Relaxed point defects in SnGe3Te4 (R3m)

Each is one defect in a periodic cell, named by the atoms that it adds and removes. Nearby atoms may have rearranged, and its site needn't be the most stable one. Unless it was free, the lattice is the bulk crystal's, which may come from another functional.

One interstitial H atom (Ge18HSn6Te24, charge +1), loosely relaxed in r2SCAN+rVV10:
49
Lattice="0 -9.8076 -3.6896 0 0 11.0689 -12.7404 -2.4519 -3.6896" pbc="T T T"
Te -10.636 -11.109 -5.293
Te -12.673 -7.372 -5.199
Ge -12.646 -9.764 -3.85
Ge -4.183 -9.767 -3.884
Ge -10.567 -6.083 -3.822
Sn -8.459 -9.805 -3.69
Te -2.033 -8.575 -1.732
Te -10.611 -8.667 -1.619
Te -6.479 -8.649 -1.568
Te -12.682 -4.893 -1.629
Te -6.266 -1.292 -1.568
Te -8.505 -4.934 -1.539
Te -4.22 -4.875 -1.481
Te -12.72 -12.228 -1.44
Ge -8.552 -7.325 -0.177
Ge -6.364 -3.66 -0.156
Ge -10.683 -10.972 -0.057
Ge -2.124 -3.666 -0.124
Ge -10.617 -3.628 -0.143
Ge -6.54 -10.938 -0.042
Sn -4.276 -7.399 -0.002
Te -4.333 -2.54 2.046
Te -10.636 -6.179 2.088
Te -6.299 -6.193 2.101
Te -2.164 -6.215 2.086
Te -8.413 -9.814 2.166
Te -12.68 -9.701 2.226
Te -8.531 -2.373 2.246
Te -4.229 -9.692 2.33
Ge -2.177 -1.252 2.833
Ge -4.216 -4.9 3.5
Ge -12.709 -4.843 3.545
Sn -12.674 -12.226 3.632
Ge -10.595 -8.487 3.565
Ge -6.358 -8.515 3.635
Ge -2.156 -8.492 3.664
Sn -8.48 -4.889 3.684
Sn -0.031 -4.918 3.679
H -2.128 -1.146 4.398
Te -6.371 -3.754 5.764
Te -10.516 -3.74 5.774
Te -2.039 -3.696 5.796
Te -8.433 -7.3 5.905
Te -4.212 -7.35 5.877
Ge -8.425 -2.428 7.171
Ge -6.376 -6.066 7.273
Ge -2.117 -6.041 7.272
Sn -4.235 -2.436 7.393
Te -2.121 -1.318 9.48

One interstitial H atom (Ge18HSn6Te24, charge -1), relaxed in r2SCAN+rVV10:
49
Lattice="0 -9.8076 -3.6896 0 0 11.0689 -12.7404 -2.4519 -3.6896" pbc="T T T"
Te -10.727 -11.227 -5.38
Ge -4.387 -10.042 -4.155
Ge -10.716 -6.307 -4.012
Sn -8.576 -9.944 -3.794
Te -4.425 -5.057 -1.875
Te -8.586 -5.059 -1.782
Te -0.056 -5.1 -1.779
Te -2.117 -8.73 -1.682
Te -6.317 -8.687 -1.61
Te -10.427 -8.648 -1.595
Ge -6.492 -3.806 -0.503
Ge -0.048 -7.414 -0.347
Ge -8.368 -7.328 -0.247
Ge -10.327 -10.93 -0.055
Sn -4.231 -7.321 -0.07
H -4.494 -2.496 -0.129
Sn -0.027 -0.178 -0.073
Ge -10.723 -3.636 -0.032
Ge -3.12 -3.351 0.046
Sn -12.647 -7.396 0.062
Ge -6.332 -10.783 0.184
Te -10.612 -6.258 2.096
Te -6.167 -6.095 2.063
Te -2.074 -6.148 2.11
Te -12.683 -9.922 2.163
Te -8.44 -9.801 2.151
Te -4.132 -9.681 2.221
Te -12.49 -2.405 2.198
Te -8.2 -2.341 2.322
Te -0.002 -2.4 2.377
Te -4.083 -2.368 2.73
Ge -6.242 -8.406 3.51
Ge -12.545 -4.824 3.462
Ge -2.065 -8.399 3.629
Sn -8.396 -4.9 3.633
Ge -10.779 -8.483 3.716
Ge -4.012 -4.898 3.802
Ge -1.971 -1.009 3.834
Te -10.662 -3.933 5.629
Te -8.593 -7.458 5.736
Te -4.271 -7.49 5.749
Te -6.447 -3.871 5.745
Te -2.035 -3.903 5.767
Ge -8.463 -2.412 7.061
Ge -2.063 -6.242 7.21
Sn -4.209 -2.46 7.232
Ge -6.497 -6.155 7.251
Te -6.529 -1.45 9.098
Te -2.237 -1.404 9.35

One interstitial H atom (Ge18HSn6Te24, atomic moments summing to 0.6 μB), loosely relaxed in r2SCAN+rVV10:
49
Lattice="0 -9.8076 -3.6896 0 0 11.0689 -12.7404 -2.4519 -3.6896" pbc="T T T"
Te -10.627 -11.12 -5.306
Te -12.668 -7.375 -5.191
Ge -12.661 -9.769 -3.86
Ge -4.19 -9.753 -3.877
Ge -10.575 -6.064 -3.797
Sn -8.476 -9.802 -3.696
Te -2.036 -8.523 -1.691
Te -10.615 -8.669 -1.601
Te -6.451 -8.675 -1.588
Te -8.454 -4.954 -1.581
Te -12.527 -4.929 -1.646
Te -6.279 -1.286 -1.574
Te -4.221 -4.865 -1.475
Te -12.73 -12.206 -1.404
Ge -8.532 -7.341 -0.205
Ge -10.55 -3.687 -0.183
Ge -6.529 -10.987 -0.075
Ge -2.143 -3.659 -0.103
Ge -6.348 -3.641 -0.128
Ge -10.696 -10.966 -0.023
Sn -4.263 -7.394 -0.008
Te -4.456 -2.609 1.993
Te -10.645 -6.172 2.085
Te -6.318 -6.21 2.061
Te -2.172 -6.197 2.087
Te -8.395 -9.807 2.169
Te -12.656 -9.689 2.234
Te -4.211 -9.678 2.347
Te -8.56 -2.374 2.252
Ge -2.171 -1.291 2.794
Ge -4.271 -4.904 3.463
Ge -10.579 -8.488 3.572
Ge -6.343 -8.505 3.638
Ge -12.724 -4.833 3.555
Sn -12.708 -12.214 3.654
Ge -2.151 -8.455 3.686
Sn -8.477 -4.903 3.674
Sn -0.03 -4.885 3.677
H -2.116 -1.181 4.391
Te -10.545 -3.734 5.76
Te -6.396 -3.741 5.781
Te -2.058 -3.698 5.808
Te -8.434 -7.299 5.904
Te -4.189 -7.323 5.902
Ge -8.461 -2.414 7.18
Ge -6.402 -6.058 7.279
Ge -2.083 -6.025 7.317
Sn -4.237 -2.428 7.394
Te -2.133 -1.327 9.474

One interstitial P atom (Ge18PSn6Te24, charge -1), relaxed in r2SCAN+rVV10:
49
Lattice="0 -9.8076 -3.6896 0 0 11.0689 -12.7404 -2.4519 -3.6896" pbc="T T T"
Te -10.756 -11.145 -5.297
Ge -4.37 -10.33 -4.034
Ge -10.501 -6.148 -3.922
Sn -8.631 -9.795 -3.747
Te -8.624 -5.156 -2.094
Te -4.116 -5.145 -2.085
Te -6.581 -1.42 -1.833
Te -6.309 -8.693 -1.681
Te -2.127 -8.705 -1.597
Te -10.531 -8.641 -1.592
Te -12.688 -4.802 -1.354
Ge -8.458 -7.304 -0.419
Ge -0.06 -7.296 -0.411
Ge -2.408 -3.816 -0.384
Sn -4.297 -7.254 -0.059
Ge -10.388 -10.82 0.045
Ge -6.65 -3.576 -0.024
Ge -10.781 -3.523 0.11
Ge -6.379 -10.746 0.152
P -4.432 -2.848 0.592
Te -12.557 -9.996 1.903
Te -8.434 -9.849 2.044
Te -10.574 -6.25 1.987
Te -4.187 -9.721 2.145
Te -12.475 -2.444 2.092
Te -8.098 -2.387 2.132
Te -6.21 -6.075 2.174
Te -2.245 -6.074 2.171
Te -4.058 -2.484 2.958
Ge -12.581 -4.882 3.409
Ge -10.71 -8.527 3.533
Ge -6.223 -8.397 3.634
Sn -8.496 -4.865 3.619
Ge -2.284 -8.347 3.729
Sn -0.083 -4.85 3.766
Ge -1.809 -0.932 3.903
Ge -4.203 -5.146 3.968
Te -12.702 -7.584 5.327
Te -4.22 -7.585 5.628
Te -8.539 -7.447 5.598
Te -10.658 -3.833 5.666
Te -6.498 -3.817 5.764
Te -2.068 -3.777 5.798
Ge -8.559 -2.426 7.064
Ge -6.602 -6.111 7.241
Ge -1.974 -6.088 7.257
Sn -4.37 -2.387 7.333
Te -2.168 -1.441 9.222
Sn -0.112 -0.119 10.962

One interstitial P atom (Ge18PSn6Te24, charge -3), relaxed in r2SCAN+rVV10:
49
Lattice="0 -9.8076 -3.6896 0 0 11.0689 -12.7404 -2.4519 -3.6896" pbc="T T T"
Te -10.999 -11.202 -5.391
Sn -8.692 -9.598 -3.932
Ge -11.005 -6.198 -3.938
Ge -6.922 -5.669 -3.628
Te -3.215 -5.817 -2.257
Te -9.201 -4.938 -2.241
Te -6.545 -8.474 -2.093
Te -10.778 -8.388 -1.796
Te -12.562 -12.195 -1.498
Te -2.19 -8.722 -1.183
Ge -10.138 -10.888 -0.908
Ge -7.156 -10.72 -0.612
Ge -8.45 -7.103 -0.615
Ge -0.059 -7.143 -0.462
Ge -2.193 -4.326 -0.15
P -4.536 -3.742 -0.19
Ge -6.401 -5.25 0.008
Ge -10.959 -3.585 -0.015
Ge -5.088 -1.506 0.426
Te -7.776 -2.939 0.481
Sn -4.295 -7.74 0.655
Te -11.155 -10.054 1.453
Te -7.412 -9.285 1.589
Te -2.434 -5.952 2.142
Te -10.53 -5.824 2.153
Te -0.263 -2.381 2.26
Te -3.88 -9.787 2.75
Te -6.502 -5.757 2.673
Te -4.554 -1.871 3.098
Ge -9.895 -8.29 3.228
Sn -8.442 -3.593 3.318
Ge -12.614 -4.8 3.732
Ge -6.015 -8.482 3.958
Sn -0.041 -4.836 3.956
Ge -4.254 -4.722 4.049
Ge -1.878 -1.088 4.119
Ge -2.336 -8.728 4.721
Te -12.217 -7.92 4.706
Te -6.817 -10.803 5.208
Te -8.677 -6.985 5.746
Te -4.321 -7.129 5.778
Te -10.919 -3.809 5.808
Te -6.534 -3.474 5.866
Te -2.209 -3.504 5.854
Ge -1.627 -6.064 6.669
Ge -8.4 -1.684 6.735
Sn -0.08 -9.258 6.964
Sn -4.308 -3.064 8.261
Te -2.542 -1.233 9.88

One interstitial Mg atom (Ge18MgSn6Te24, charge +2), relaxed in r2SCAN+rVV10:
49
Lattice="0 -9.8076 -3.6896 0 0 11.0689 -12.7404 -2.4519 -3.6896" pbc="T T T"
Te -12.588 -7.442 -5.365
Te -10.623 -11.121 -5.341
Ge -12.703 -9.803 -3.954
Ge -10.549 -6.121 -3.924
Ge -4.2 -9.733 -3.847
Sn -8.587 -9.752 -3.65
Te -12.537 -4.936 -1.761
Te -2.072 -8.696 -1.668
Te -10.661 -8.632 -1.618
Te -4.116 -4.976 -1.557
Te -8.381 -4.941 -1.646
Te -6.527 -8.665 -1.544
Te -6.337 -1.282 -1.475
Ge -10.523 -3.695 -0.281
Ge -10.761 -10.994 -0.171
Ge -8.565 -7.276 -0.236
Ge -6.261 -3.723 -0.153
Ge -1.993 -3.71 -0.199
Ge -6.829 -10.826 0.032
Sn -4.307 -7.429 0.033
Te -4.014 -2.68 1.823
Te -2.104 -6.296 1.975
Te -6.372 -6.201 1.996
Te -8.462 -9.834 2.063
Te -12.727 -9.711 2.096
Te -10.716 -6.137 2.083
Te -8.573 -2.38 2.225
Te -4.194 -9.754 2.353
Ge -4.173 -5.062 3.259
Ge -1.888 -1.304 3.255
Ge -6.419 -8.506 3.539
Ge -10.752 -8.446 3.523
Ge -2.01 -8.558 3.571
Sn -8.557 -4.862 3.732
Sn -0.081 -4.829 3.656
Mg -4.453 -2.308 4.502
Te -10.587 -3.741 5.745
Te -0.012 -0.044 5.749
Te -8.375 -7.37 5.79
Te -4.212 -7.36 5.799
Te -2.163 -3.659 5.83
Te -6.452 -3.757 5.913
Ge -2.177 -6.073 7.192
Ge -8.569 -2.411 7.205
Ge -0.038 -2.353 7.214
Ge -6.357 -6.174 7.258
Sn -0.008 -9.691 7.358
Sn -4.342 -2.394 7.724
Te -2.127 -1.293 9.507

One interstitial Mg atom (Ge18MgSn6Te24), relaxed in r2SCAN+rVV10:
49
Lattice="0 -9.8076 -3.6896 0 0 11.0689 -12.7404 -2.4519 -3.6896" pbc="T T T"
Te -10.648 -11.223 -5.367
Ge -4.319 -9.825 -4.125
Ge -12.739 -9.893 -3.939
Ge -10.725 -6.358 -3.914
Sn -8.503 -9.957 -3.789
Te -6.188 -8.649 -2.006
Te -6.379 -1.287 -1.864
Te -8.436 -4.977 -1.772
Te -2.014 -8.686 -1.65
Te -0.103 -5.049 -1.629
Te -12.633 -4.931 -1.571
Te -4.271 -4.866 -1.632
Te -10.209 -8.574 -1.464
Ge -6.437 -3.658 -0.37
Ge -7.931 -7.462 -0.212
Ge -10.531 -3.763 -0.24
Ge -2.212 -3.685 -0.23
Ge -10.575 -10.938 -0.094
Sn -12.542 -7.41 -0.07
Sn -4.234 -7.392 -0.14
Ge -6.981 -9.485 1.136
Te -1.938 -6.275 1.917
Te -10.722 -6.274 2.099
Te -6.103 -5.957 2.06
Te -12.703 -2.583 2.085
Te -3.972 -2.546 2.114
Te -4.048 -9.654 2.239
Te -9.168 -10.238 2.278
Te -8.597 -2.439 2.261
Ge -6.228 -8.345 3.329
Ge -3.889 -4.926 3.443
Ge -1.879 -8.546 3.479
Ge -10.976 -8.544 3.616
Sn -8.487 -4.966 3.646
Mg -6.228 -1.827 3.581
Ge -1.936 -1.202 3.555
Te -4.336 -7.405 5.627
Te -8.597 -7.529 5.703
Te -10.719 -4.016 5.668
Te -2.121 -3.854 5.699
Te -6.524 -3.767 5.721
Te -0.239 -7.366 5.833
Ge -6.511 -6.418 7.174
Ge -2.347 -6.17 7.168
Sn -4.303 -2.464 7.233
Ge -0.045 -2.486 7.161
Ge -8.709 -2.873 7.301
Te -2.186 -1.374 9.311
Sn -0.066 -0.107 10.966

One interstitial Mg atom (Ge18MgSn6Te24, charge -2), loosely relaxed in r2SCAN+rVV10:
49
Lattice="0 -9.8076 -3.6896 0 0 11.0689 -12.7404 -2.4519 -3.6896" pbc="T T T"
Te -10.775 -11.235 -5.383
Ge -4.373 -9.893 -4.353
Ge -10.624 -6.325 -3.854
Sn -8.507 -9.905 -3.823
Te -6.061 -9.002 -2.286
Te -8.435 -4.929 -1.704
Te -2.22 -8.733 -1.582
Te -12.624 -5.001 -1.567
Te -4.308 -4.808 -1.566
Te -0.056 -5.036 -1.533
Te -10.019 -8.455 -1.428
Ge -6.483 -3.51 -0.398
Ge -7.415 -7.636 -0.317
Ge -10.628 -10.865 -0.247
Ge -0.151 -7.508 -0.237
Ge -10.575 -3.742 -0.215
Ge -2.185 -3.638 -0.212
Sn -12.567 -7.502 -0.114
Sn -4.544 -7.239 0.004
Sn -0.175 -0.033 0.068
Ge -6.972 -9.543 1.208
Te -12.675 -2.62 1.834
Te -2.187 -6.321 1.858
Te -10.727 -6.302 2.063
Te -4.062 -2.572 2.127
Te -9.268 -10.248 2.158
Te -3.871 -9.663 2.224
Te -8.634 -2.413 2.198
Te -6.236 -5.922 2.273
Ge -6.177 -8.479 3.342
Ge -1.768 -8.558 3.429
Ge -4.03 -4.917 3.558
Mg -6.291 -1.847 3.597
Ge -1.985 -1.285 3.607
Ge -10.845 -8.49 3.758
Sn -8.652 -4.863 3.761
Te -4.152 -7.375 5.629
Te -2.022 -3.81 5.63
Te -8.464 -7.483 5.653
Te -6.52 -3.792 5.741
Te -10.805 -3.983 5.761
Te -0.139 -7.276 6.096
Ge -0.028 -2.419 7.078
Ge -6.343 -6.544 7.175
Sn -4.263 -2.454 7.207
Ge -2.261 -6.055 7.257
Ge -8.711 -2.825 7.35
Te -6.506 -1.304 8.948
Te -2.129 -1.408 9.237

One interstitial Mg atom (Ge18MgSn6Te24, charge -1, atomic moments summing to 0.6 μB), loosely relaxed in r2SCAN+rVV10:
49
Lattice="0 -9.8076 -3.6896 0 0 11.0689 -12.7404 -2.4519 -3.6896" pbc="T T T"
Te -10.712 -11.222 -5.37
Ge -4.315 -9.804 -4.119
Ge -10.676 -6.331 -3.928
Sn -8.537 -9.912 -3.838
Te -6.236 -8.674 -2.031
Te -8.434 -4.981 -1.764
Te -2.108 -8.741 -1.667
Te -12.629 -4.982 -1.594
Te -0.097 -5.01 -1.606
Te -4.296 -4.887 -1.617
Te -10.268 -8.618 -1.494
Ge -6.465 -3.658 -0.362
Ge -0.086 -7.449 -0.277
Ge -10.58 -11.047 -0.213
Ge -7.993 -7.555 -0.218
Ge -10.561 -3.777 -0.244
Ge -2.249 -3.678 -0.212
Sn -4.323 -7.428 -0.124
Sn -0.087 -0.085 -0.051
Sn -12.583 -7.453 -0.045
Ge -7.041 -9.477 1.234
Te -12.642 -2.622 1.848
Te -1.959 -6.295 1.903
Te -10.672 -6.265 2.085
Te -6.133 -5.986 2.119
Te -4.02 -2.569 2.1
Te -9.281 -10.265 2.218
Te -8.524 -2.436 2.16
Te -3.91 -9.66 2.255
Ge -6.174 -8.421 3.346
Ge -1.748 -8.616 3.428
Ge -12.724 -4.904 3.384
Ge -3.925 -4.946 3.445
Mg -6.236 -1.738 3.59
Ge -1.944 -1.282 3.563
Ge -10.919 -8.506 3.709
Sn -8.507 -4.902 3.671
Te -8.535 -7.485 5.65
Te -4.253 -7.364 5.69
Te -10.696 -3.97 5.722
Te -2.078 -3.792 5.689
Te -6.504 -3.71 5.729
Te -0.196 -7.3 5.998
Ge -6.463 -6.399 7.18
Ge -2.308 -6.092 7.241
Sn -4.277 -2.447 7.26
Ge -8.655 -2.818 7.354
Te -6.421 -1.306 9.179
Te -2.208 -1.354 9.345

One interstitial Mg atom (Ge18MgSn6Te24, charge +1, atomic moments summing to 0.5 μB), loosely relaxed in r2SCAN+rVV10:
49
Lattice="0 -9.8076 -3.6896 0 0 11.0689 -12.7404 -2.4519 -3.6896" pbc="T T T"
Te -12.6 -7.427 -5.375
Te -10.57 -11.165 -5.339
Ge -12.605 -9.762 -3.981
Ge -4.136 -9.769 -3.878
Ge -10.555 -6.049 -3.842
Sn -8.503 -9.763 -3.685
Te -10.669 -8.701 -1.675
Te -8.505 -5.029 -1.722
Te -6.474 -8.702 -1.591
Te -1.997 -8.671 -1.634
Te -4.19 -5.03 -1.632
Te -12.672 -4.929 -1.638
Te -6.311 -1.304 -1.549
Ge -8.531 -7.343 -0.298
Ge -10.806 -11.038 -0.239
Ge -10.578 -3.715 -0.229
Ge -6.303 -3.746 -0.246
Ge -2.176 -3.671 -0.129
Ge -6.787 -10.858 0.026
Sn -4.241 -7.436 -0.003
Te -4.252 -2.79 1.634
Te -6.445 -6.255 1.898
Te -8.493 -9.849 2.055
Te -2.181 -6.276 2.058
Te -10.677 -6.173 2.076
Te -12.663 -9.726 2.188
Te -8.609 -2.39 2.194
Te -4.303 -9.693 2.437
Ge -4.318 -5.025 3.183
Ge -12.731 -4.828 3.462
Ge -1.76 -1.089 3.536
Ge -6.564 -8.494 3.551
Sn -12.653 -12.173 3.693
Ge -2.228 -8.454 3.748
Ge -10.749 -8.397 3.671
Sn -8.528 -4.869 3.694
Sn -0.058 -4.881 3.684
Mg -4.25 -2.178 4.34
Te -0.127 -0.083 5.664
Te -4.122 -7.367 5.831
Te -8.455 -7.325 5.848
Te -10.496 -3.712 5.778
Te -2.089 -3.712 5.83
Te -6.342 -3.736 5.859
Ge -8.422 -2.379 7.22
Ge -6.385 -6.106 7.282
Ge -2.063 -6.074 7.298
Sn -4.252 -2.393 7.662
Te -2.084 -1.308 9.517

One interstitial Cl atom (ClGe18Sn6Te24, charge -1), loosely relaxed in r2SCAN+rVV10:
49
Lattice="0 -9.8076 -3.6896 0 0 11.0689 -12.7404 -2.4519 -3.6896" pbc="T T T"
Te -12.609 -7.497 -5.284
Te -10.651 -11.162 -5.231
Ge -12.684 -9.821 -3.876
Ge -4.093 -9.752 -3.905
Ge -10.593 -6.044 -3.855
Sn -8.511 -9.723 -3.682
Ge -6.442 -5.975 -3.527
Ge -6.374 -11.031 -1.938
Te -10.549 -8.781 -1.653
Te -6.345 -8.263 -1.679
Te -6.316 -1.438 -1.675
Te -2.07 -8.78 -1.645
Te -8.595 -5.034 -1.583
Te -4.077 -5.02 -1.631
Ge -10.704 -11.253 -0.335
Ge -6.331 -3.87 -0.311
Ge -8.487 -7.392 -0.165
Ge -2.016 -3.68 -0.186
Ge -10.854 -3.681 -0.068
Sn -12.721 -7.373 0.059
Sn -4.16 -7.427 0.059
Te -8.849 -2.788 1.747
Te -3.98 -2.828 1.676
Te -0.094 -2.619 1.971
Te -6.267 -6.156 2.096
Te -12.475 -9.783 2.2
Te -10.525 -6.235 2.193
Te -2.152 -6.246 2.279
Te -8.384 -9.697 2.45
Te -4.209 -9.601 2.534
Ge -2.172 -1.452 3.306
Ge -12.584 -4.862 3.533
Ge -4.221 -4.849 3.481
Sn -12.664 -12.225 3.687
Sn -8.444 -4.825 3.737
Ge -10.528 -8.51 3.76
Ge -6.343 -8.375 3.786
Ge -2.283 -8.421 3.978
Cl -6.269 -1.333 3.999
Te -0.091 -0.129 5.732
Te -10.489 -3.708 5.809
Te -8.441 -7.261 5.935
Te -6.363 -3.764 5.94
Te -1.922 -3.744 5.868
Te -4.107 -7.315 5.962
Ge -1.864 -6.076 7.313
Ge -8.291 -2.32 7.378
Sn -4.221 -2.42 7.451
Te -2.097 -1.301 9.47

One interstitial Cl atom (ClGe18Sn6Te24, charge +1), loosely relaxed in r2SCAN+rVV10:
49
Lattice="0 -9.8076 -3.6896 0 0 11.0689 -12.7404 -2.4519 -3.6896" pbc="T T T"
Te -10.635 -11.026 -5.402
Te -12.733 -7.301 -5.169
Ge -12.729 -9.752 -4.125
Ge -4.386 -9.769 -3.834
Ge -10.482 -6.093 -3.776
Sn -0.097 -9.823 -3.658
Sn -8.537 -9.743 -3.692
Te -12.718 -11.435 -2.15
Te -10.497 -8.471 -1.571
Te -2.112 -8.547 -1.635
Te -8.458 -4.861 -1.625
Te -6.384 -1.252 -1.59
Te -6.459 -8.553 -1.508
Te -12.654 -4.78 -1.477
Te -4.287 -4.763 -1.39
Ge -10.544 -10.842 -0.254
Ge -10.57 -3.534 -0.175
Ge -6.37 -10.928 -0.112
Ge -8.494 -7.18 -0.136
Ge -6.448 -3.594 -0.118
Sn -4.315 -7.241 0.063
Ge -2.414 -3.502 0.173
Te -8.548 -10.002 1.929
Te -4.289 -9.836 2.032
Te -10.68 -6.382 2.073
Te -2.288 -6.045 2.133
Te -8.436 -2.387 2.139
Te -6.409 -6.188 2.152
Te -4.138 -2.414 2.229
Ge -10.643 -8.839 3.328
Ge -6.443 -8.64 3.408
Ge -2.168 -8.441 3.361
Ge -4.329 -4.826 3.545
Ge -1.972 -1.001 3.63
Sn -8.606 -4.824 3.712
Sn -0.031 -4.829 3.667
Te -4.275 -7.556 5.532
Te -0.036 -7.548 5.582
Te -2.221 -4.006 5.683
Te -8.407 -7.325 5.782
Te -6.433 -3.77 5.767
Te -10.56 -3.751 5.913
Ge -2.221 -6.432 6.98
Cl -0.129 -1.206 6.971
Ge -6.309 -6.189 7.112
Ge -8.511 -2.492 7.211
Ge -0.108 -3.439 7.319
Sn -4.277 -2.46 7.355
Te -2.333 -1.265 9.707

One interstitial B atom (BGe18Sn6Te24, charge +3), loosely relaxed in r2SCAN+rVV10:
49
Lattice="0 -9.8076 -3.6896 0 0 11.0689 -12.7404 -2.4519 -3.6896" pbc="T T T"
Te -6.399 -10.973 -5.378
Te -12.646 -7.361 -5.369
Te -10.672 -11.035 -5.311
Ge -10.564 -6.063 -3.985
Ge -4.208 -9.767 -3.87
Ge -12.673 -9.704 -3.922
Sn -8.554 -9.654 -3.775
Te -6.389 -8.705 -1.693
Te -10.546 -8.605 -1.587
Te -1.965 -8.617 -1.611
Te -8.654 -4.952 -1.555
Te -4.197 -4.83 -1.15
Ge -10.745 -10.921 -0.183
Ge -8.461 -7.368 -0.172
Ge -7.055 -3.348 -0.19
Ge -1.897 -3.645 -0.108
Ge -10.75 -3.549 -0.143
Sn -4.19 -7.551 -0.037
B -5.38 -4.217 0.664
Te -8.5 -2.406 1.949
Te -8.399 -9.887 2.025
Te -12.611 -9.831 1.978
Te -10.579 -6.24 2.013
Te -6.111 -6.048 1.997
Te -4.343 -2.686 1.982
Te -2.145 -6.224 2.129
Te -4.272 -9.801 2.245
Te -0.014 -2.34 2.178
Ge -10.541 -8.617 3.419
Ge -6.411 -1.266 3.382
Ge -6.4 -8.668 3.54
Ge -12.648 -4.93 3.468
Sn -8.439 -4.885 3.522
Ge -2.198 -8.516 3.614
Ge -4.122 -4.928 3.634
Sn -0.028 -4.85 3.668
Ge -1.858 -1.017 3.674
Te -8.41 -7.241 5.733
Te -10.508 -3.722 5.67
Te -4.121 -7.371 5.848
Te -6.369 -3.76 5.756
Te -1.997 -3.804 5.812
Te -0.059 -0.045 5.767
Ge -8.433 -2.452 7.112
Ge -1.933 -6.166 7.194
Ge -6.358 -6.11 7.194
Sn -12.674 -2.464 7.271
Sn -4.24 -2.536 7.438
Te -2.123 -1.325 9.488

One interstitial B atom (BGe18Sn6Te24, charge +1), loosely relaxed in r2SCAN+rVV10:
49
Lattice="0 -9.8076 -3.6896 0 0 11.0689 -12.7404 -2.4519 -3.6896" pbc="T T T"
Te -10.59 -11.195 -5.431
Te -12.639 -7.419 -5.357
Ge -10.655 -6.147 -3.957
Ge -12.379 -9.68 -3.887
Sn -8.297 -9.878 -3.79
Ge -4.046 -9.271 -3.359
Te -10.519 -8.78 -1.861
Te -6.241 -8.808 -1.762
Te -2.065 -8.779 -1.672
Te -5.992 -1.39 -1.676
Te -8.514 -4.897 -1.533
Te -4.233 -4.746 -1.378
B -3.919 -1.262 -0.684
Ge -10.665 -11.023 -0.252
Sn -12.625 -7.439 -0.191
Ge -6.447 -3.671 -0.195
Ge -8.374 -7.185 -0.115
Ge -10.787 -3.588 -0.107
Ge -6.61 -10.979 0.019
Sn -4.134 -7.261 -0.003
Ge -2.942 -2.926 0.231
Te -6.43 -6.444 1.821
Te -10.62 -6.385 1.893
Te -8.606 -9.982 2.046
Te -2.199 -6.181 1.984
Te -4.324 -9.788 2.099
Te -8.546 -2.438 2.171
Te -0.032 -2.402 2.225
Te -4.376 -2.605 2.536
Ge -12.554 -4.912 3.312
Ge -6.536 -8.709 3.397
Sn -8.463 -5.011 3.539
Ge -2.243 -8.602 3.578
Ge -10.883 -8.553 3.691
Ge -2.184 -1.242 3.655
Ge -3.982 -4.963 3.806
Te -10.594 -3.886 5.495
Te -6.474 -3.89 5.65
Te -2.018 -3.93 5.576
Te -0.02 -0.048 5.737
Te -0.044 -7.378 5.873
Te -8.436 -7.297 5.94
Te -4.243 -7.314 5.913
Ge -8.583 -2.57 7.016
Sn -4.205 -2.566 7.15
Ge -2.086 -6.112 7.234
Ge -6.504 -6.017 7.385
Te -2.119 -1.222 8.967
Sn -0.038 -0.132 10.917

One interstitial B atom (BGe18Sn6Te24, charge +2, atomic moments summing to 0.6 μB), loosely relaxed in r2SCAN+rVV10:
49
Lattice="0 -9.8076 -3.6896 0 0 11.0689 -12.7404 -2.4519 -3.6896" pbc="T T T"
Te -10.661 -11.063 -5.315
Te -12.659 -7.366 -5.32
Ge -4.24 -9.786 -3.912
Ge -12.666 -9.734 -3.915
Ge -10.59 -6.057 -3.936
Sn -8.523 -9.696 -3.76
Te -6.4 -8.719 -1.673
Te -10.563 -8.651 -1.607
Te -1.977 -8.652 -1.635
Te -8.584 -4.928 -1.533
Te -12.724 -4.816 -1.522
Te -4.221 -4.764 -1.15
Ge -10.746 -10.96 -0.172
Ge -8.468 -7.374 -0.185
Ge -10.709 -3.585 -0.159
Ge -7.027 -3.236 -0.163
Sn -4.179 -7.508 -0.055
Ge -1.928 -3.631 -0.102
B -5.394 -4.193 0.692
Te -6.156 -6.046 1.937
Te -8.37 -9.856 2.038
Te -12.613 -9.824 2.005
Te -10.581 -6.249 2.016
Te -4.321 -2.661 2.032
Te -2.148 -6.218 2.096
Te -8.513 -2.421 2.071
Te -4.216 -9.791 2.191
Ge -10.526 -8.621 3.415
Ge -12.658 -4.934 3.456
Ge -6.419 -1.251 3.465
Ge -6.323 -8.644 3.58
Ge -2.171 -8.526 3.575
Sn -8.414 -4.936 3.569
Ge -4.146 -4.934 3.602
Ge -1.896 -1.072 3.608
Sn -0.01 -4.873 3.661
Te -6.399 -10.863 5.536
Te -10.54 -3.756 5.634
Te -8.436 -7.241 5.829
Te -6.393 -3.769 5.762
Te -2.032 -3.823 5.767
Te -0.047 -0.055 5.773
Te -4.136 -7.376 5.874
Ge -8.459 -2.442 7.085
Ge -1.943 -6.16 7.192
Ge -6.384 -6.098 7.253
Sn -12.671 -2.476 7.263
Sn -4.22 -2.504 7.39
Te -2.127 -1.321 9.457
